Relaxed structures: Immm Ti3B4(001) on P6/mmm SrPd5(11-21)

5 cells of Ti3B4(001) on 1 of SrPd5(11-21), with [1-20] along [1-213]; the film is strained by +1.7% and −4.2% in the plane and +0.6% along its normal. The learned potential PET-MAD placed the film on the substrate, for up to three pairs of terminations. DFT then relaxed up to 6 Å on each side of the interface, with the rest of the substrate held and the rest of the film rigid, and the same atoms of each slab alone.

The interface (40 B, 30 Pd, 6 Sr and 30 Ti atoms), relaxed in r2SCAN+rVV10:
106
Lattice="6.9498 0 0 -0.6855 6.9159 0 0 0 40.32" pbc="T T F"
Pd 3.594 1.093 7.441
Pd 1.004 2.159 7.367
Pd 5.533 3.237 7.44
Pd 4.222 5.707 7.368
Sr 0.548 5.801 7.436
Pd 3.065 3.522 8.453
Pd 0.643 3.593 9.602
Pd 2.753 5.923 9.6
Pd 2.069 1.305 9.653
Sr 5.505 1.31 9.744
Pd 5.171 4.728 9.655
Pd 0.343 5.986 10.783
Pd 3.116 0.325 11.928
Pd 0.686 1.478 11.928
Sr 2.774 3.783 11.928
Pd 6.248 3.783 11.928
Pd 4.862 6.088 11.928
Pd 5.204 1.581 13.076
Pd 2.774 1.684 14.224
Pd 0.343 2.837 14.224
Pd 4.862 3.99 14.224
Sr 0 6.295 14.224
Pd 3.475 6.295 14.224
Pd 2.412 4.12 15.319
Pd -0.1 4.251 16.329
Sr 5.016 1.788 16.464
Pd 4.488 5.364 16.518
Pd 1.335 1.908 16.625
Pd 2.138 6.638 16.603
Pd -0.29 6.599 17.718
Sr 1.925 4.231 18.296
Pd 5.787 4.352 18.742
Pd 4.276 6.494 18.958
Pd 2.46 0.359 19.34
Pd -0.121 1.69 19.448
Pd 3.984 2.671 19.552
Ti -0.004 6.387 20.986
Ti 4.779 0.837 21.115
Ti 1.852 2.256 21.11
Ti 5.928 3.653 21.092
Ti 3.054 5.075 21.097
B 2.743 0.188 21.858
B -0.153 1.568 21.87
B 3.878 2.961 21.882
B 1 4.335 21.86
B 5.013 5.714 21.941
B 3.315 1.57 22.749
B 1.515 5.723 22.724
B 6.256 0.185 22.758
B 0.42 2.954 22.751
B 4.449 4.33 22.762
Ti 1.309 0.871 23.626
Ti 5.349 2.254 23.628
Ti 2.428 3.653 23.632
Ti -0.484 5.024 23.638
Ti 3.543 6.407 23.636
B 6.25 0.186 24.532
B 3.324 1.57 24.524
B 0.415 2.95 24.526
B 4.449 4.329 24.535
B 1.524 5.722 24.519
B 2.77 0.185 25.439
B -0.143 1.567 25.446
B 3.886 2.95 25.446
B 0.969 4.336 25.438
B 5.004 5.717 25.443
Ti 4.788 0.877 26.185
Ti 1.871 2.26 26.185
Ti 5.904 3.643 26.185
Ti 2.987 5.026 26.185
Ti 0.07 6.409 26.185
Ti 2.771 0.185 27.965
Ti -0.146 1.568 27.965
Ti 3.887 2.951 27.965
Ti 0.97 4.334 27.965
Ti 5.003 5.718 27.965
B 4.788 0.877 28.697
B 1.871 2.26 28.697
B 5.903 3.643 28.697
B 2.986 5.027 28.697
B 0.069 6.41 28.697
B 1.314 0.877 29.608
B 5.346 2.26 29.608
B 2.429 3.643 29.608
B -0.488 5.027 29.608
B 3.545 6.41 29.608
Ti 6.247 0.186 30.509
Ti 3.33 1.569 30.509
Ti 0.413 2.952 30.509
Ti 4.446 4.335 30.509
Ti 1.529 5.718 30.509
B 1.314 0.877 31.383
B 5.346 2.26 31.383
B 2.429 3.643 31.383
B -0.488 5.027 31.383
B 3.545 6.41 31.383
B 4.788 0.878 32.302
B 1.871 2.261 32.302
B 5.904 3.644 32.302
B 2.987 5.027 32.302
B 0.07 6.41 32.302
Ti 2.771 0.186 32.993
Ti -0.146 1.57 32.993
Ti 3.887 2.953 32.993
Ti 0.97 4.336 32.993
Ti 5.003 5.719 32.993

The slab of P6/mmm SrPd5(11-21) alone (30 Pd and 6 Sr atoms), relaxed in r2SCAN+rVV10:
36
Lattice="6.9498 0 0 -0.6855 6.9159 0 0 0 25.6" pbc="T T F"
Pd 1.004 2.159 6.606
Pd 4.222 5.707 6.608
Pd 3.594 1.093 6.68
Pd 5.533 3.237 6.679
Sr 0.548 5.801 6.675
Pd 3.065 3.522 7.692
Pd 0.643 3.593 8.841
Pd 2.753 5.923 8.839
Pd 2.069 1.305 8.892
Pd 5.171 4.728 8.894
Sr 5.505 1.31 8.983
Pd 0.343 5.986 10.022
Pd 3.116 0.325 11.167
Pd 0.686 1.478 11.167
Sr 2.774 3.783 11.167
Pd 6.248 3.783 11.167
Pd 4.862 6.088 11.167
Pd 5.204 1.581 12.315
Pd 2.774 1.684 13.463
Pd 0.343 2.837 13.463
Pd 4.862 3.99 13.463
Sr 0 6.295 13.463
Pd 3.475 6.295 13.463
Pd 2.435 4.088 14.602
Pd 1.382 1.869 15.729
Sr 4.872 1.882 15.705
Pd 4.54 5.354 15.73
Pd 0.023 4.181 15.783
Pd 2.105 6.48 15.783
Pd -0.306 6.57 16.975
Pd -0.079 2.091 17.949
Pd 4.174 6.787 17.949
Pd 2.434 1.017 18.005
Pd 5.491 4.392 18.005
Sr 2.16 4.336 18.06
Pd 4.463 2.251 19.032

The strained slab of Immm Ti3B4(001) alone (40 B and 30 Ti atoms), relaxed in r2SCAN+rVV10:
70
Lattice="6.9498 0 0 -0.6855 6.9159 0 0 0 25.6" pbc="T T F"
Ti 4.806 0.861 6.87
Ti 1.889 2.244 6.87
Ti 5.922 3.627 6.87
Ti 3.005 5.01 6.87
Ti 0.088 6.394 6.87
B 2.789 0.169 7.587
B -0.128 1.552 7.587
B 3.905 2.936 7.587
B 0.988 4.319 7.587
B 5.021 5.702 7.587
B 6.264 0.169 8.482
B 3.347 1.552 8.482
B 0.43 2.936 8.482
B 4.463 4.319 8.482
B 1.546 5.702 8.482
Ti 1.331 0.861 9.363
Ti 5.364 2.244 9.363
Ti 2.447 3.627 9.363
Ti -0.47 5.01 9.363
Ti 3.562 6.394 9.363
B 6.264 0.169 10.258
B 3.347 1.552 10.258
B 0.43 2.936 10.258
B 4.463 4.319 10.258
B 1.546 5.702 10.258
B 2.789 0.169 11.177
B -0.128 1.552 11.177
B 3.905 2.936 11.177
B 0.988 4.319 11.177
B 5.021 5.702 11.177
Ti 4.806 0.861 11.909
Ti 1.889 2.244 11.909
Ti 5.922 3.627 11.909
Ti 3.005 5.01 11.909
Ti 0.088 6.394 11.909
Ti 2.789 0.169 13.689
Ti -0.128 1.552 13.689
Ti 3.904 2.935 13.689
Ti 0.987 4.319 13.689
Ti 5.02 5.702 13.689
B 4.805 0.861 14.421
B 1.888 2.244 14.421
B 5.921 3.627 14.421
B 3.004 5.011 14.421
B 0.087 6.394 14.421
B 1.331 0.861 15.332
B 5.364 2.244 15.332
B 2.447 3.628 15.332
B -0.47 5.011 15.332
B 3.563 6.394 15.332
Ti 6.265 0.17 16.233
Ti 3.347 1.553 16.233
Ti 0.43 2.936 16.233
Ti 4.463 4.319 16.233
Ti 1.546 5.703 16.233
B 1.331 0.861 17.107
B 5.364 2.244 17.107
B 2.447 3.628 17.107
B -0.47 5.011 17.107
B 3.563 6.394 17.107
B 4.806 0.862 18.026
B 1.889 2.245 18.026
B 5.921 3.628 18.026
B 3.004 5.011 18.026
B 0.087 6.394 18.026
Ti 2.789 0.171 18.718
Ti -0.128 1.554 18.718
Ti 3.905 2.937 18.718
Ti 0.988 4.32 18.718
Ti 5.021 5.703 18.718

The interface (40 B, 30 Pd, 6 Sr and 30 Ti atoms), relaxed in r2SCAN+rVV10:
106
Lattice="6.9498 0 0 -0.6855 6.9159 0 0 0 40.32" pbc="T T F"
Pd 3.21 3.388 7.134
Pd 2.112 1.251 8.102
Sr 5.478 1.339 8.061
Pd 0.765 3.589 8.144
Pd 5.229 4.691 8.101
Pd 2.773 5.806 8.141
Pd 0.307 6.02 9.189
Pd 0.656 1.5 10.347
Pd 4.838 6.118 10.347
Pd 3.095 0.325 10.397
Sr 2.766 3.793 10.413
Pd 6.246 3.805 10.396
Pd 5.207 1.58 11.532
Pd 2.774 1.684 12.664
Pd 0.343 2.837 12.664
Pd 4.862 3.99 12.664
Sr 0 6.295 12.664
Pd 3.475 6.295 12.664
Pd 2.431 4.093 13.812
Sr 4.87 1.799 14.884
Pd 1.433 1.865 14.899
Pd -0.003 4.236 14.963
Pd 4.491 5.312 14.991
Pd 2.051 6.452 15.045
Pd -0.453 6.688 16.018
Pd 0.004 2.362 17.009
Sr 2.253 4.109 17.108
Pd 3.735 6.495 17.345
Pd 2.26 0.966 17.392
Pd 5.636 4.571 17.404
Pd 4.619 2.275 18.172
Sr 6.597 0.222 18.853
Pd -0.014 3.281 19.668
Pd 4.174 4.614 19.733
Pd 1.462 5.965 19.688
Pd 2.775 1.823 19.844
Ti 4.996 2.526 21.284
Ti 2.088 3.896 21.315
Ti 3.235 6.686 21.331
Ti 0.978 1.146 21.418
Ti 6.155 5.245 21.364
B 5.923 0.439 22.11
B 3.002 1.829 22.141
B 0.079 3.206 22.116
B 4.107 4.598 22.107
B 1.204 5.978 22.119
B 2.45 0.438 23.002
B 6.451 1.834 22.997
B 3.556 3.215 22.99
B 0.652 4.59 22.994
B 4.676 5.978 22.99
Ti 4.46 1.136 23.875
Ti 1.537 2.516 23.874
Ti 5.574 3.904 23.867
Ti 2.662 5.284 23.871
Ti -0.262 6.668 23.885
B 2.446 0.44 24.771
B 6.469 1.83 24.77
B 3.558 3.212 24.764
B 0.642 4.593 24.768
B 4.672 5.976 24.767
B 5.914 0.444 25.682
B 3 1.828 25.684
B 0.082 3.211 25.685
B 4.116 4.592 25.683
B 1.201 5.975 25.686
Ti 0.983 1.135 26.424
Ti 5.016 2.518 26.424
Ti 2.099 3.901 26.424
Ti 6.132 5.285 26.424
Ti 3.215 6.668 26.424
Ti 5.916 0.443 28.205
Ti 2.999 1.826 28.205
Ti 0.082 3.209 28.205
Ti 4.115 4.593 28.205
Ti 1.198 5.976 28.205
B 0.983 1.135 28.936
B 5.016 2.518 28.936
B 2.099 3.902 28.936
B 6.131 5.285 28.936
B 3.214 6.668 28.936
B 4.458 1.135 29.848
B 1.541 2.519 29.848
B 5.574 3.902 29.848
B 2.657 5.285 29.848
B -0.26 6.668 29.848
Ti 2.442 0.444 30.748
Ti 6.475 1.827 30.748
Ti 3.558 3.21 30.748
Ti 0.641 4.594 30.748
Ti 4.674 5.977 30.748
B 4.459 1.136 31.623
B 1.542 2.519 31.623
B 5.574 3.902 31.623
B 2.657 5.285 31.623
B -0.26 6.668 31.623
B 0.983 1.136 32.541
B 5.016 2.519 32.541
B 2.099 3.902 32.541
B 6.132 5.285 32.541
B 3.215 6.669 32.541
Ti 5.916 0.445 33.233
Ti 2.999 1.828 33.233
Ti 0.082 3.211 33.233
Ti 4.115 4.594 33.233
Ti 1.198 5.977 33.233

The slab of P6/mmm SrPd5(11-21) alone (30 Pd and 6 Sr atoms), relaxed in r2SCAN+rVV10:
36
Lattice="6.9498 0 0 -0.6855 6.9159 0 0 0 25.6" pbc="T T F"
Pd 3.21 3.388 6.609
Sr 5.478 1.339 7.535
Pd 2.112 1.251 7.577
Pd 0.765 3.589 7.618
Pd 5.229 4.691 7.575
Pd 2.773 5.806 7.615
Pd 0.307 6.02 8.663
Pd 0.656 1.5 9.822
Pd 4.838 6.118 9.821
Pd 3.095 0.325 9.871
Sr 2.766 3.793 9.888
Pd 6.246 3.805 9.87
Pd 5.207 1.58 11.007
Pd 2.774 1.684 12.138
Pd 0.343 2.837 12.138
Pd 4.862 3.99 12.138
Sr 0 6.295 12.138
Pd 3.475 6.295 12.138
Pd 2.431 4.093 13.286
Pd 1.372 1.888 14.417
Sr 4.855 1.897 14.448
Pd -0.008 4.181 14.433
Pd 4.521 5.364 14.417
Pd 2.103 6.511 14.433
Pd -0.34 6.603 15.569
Sr 2.104 4.389 16.647
Pd 2.445 0.976 16.689
Pd 0.019 2.108 16.721
Pd 5.534 4.386 16.689
Pd 4.168 6.689 16.722
Pd 4.575 2.15 17.922
Pd 2.104 2.416 18.893
Pd 4.067 4.582 18.893
Sr -0.607 6.844 18.912
Pd -0.292 3.548 18.95
Pd 2.704 6.856 18.95
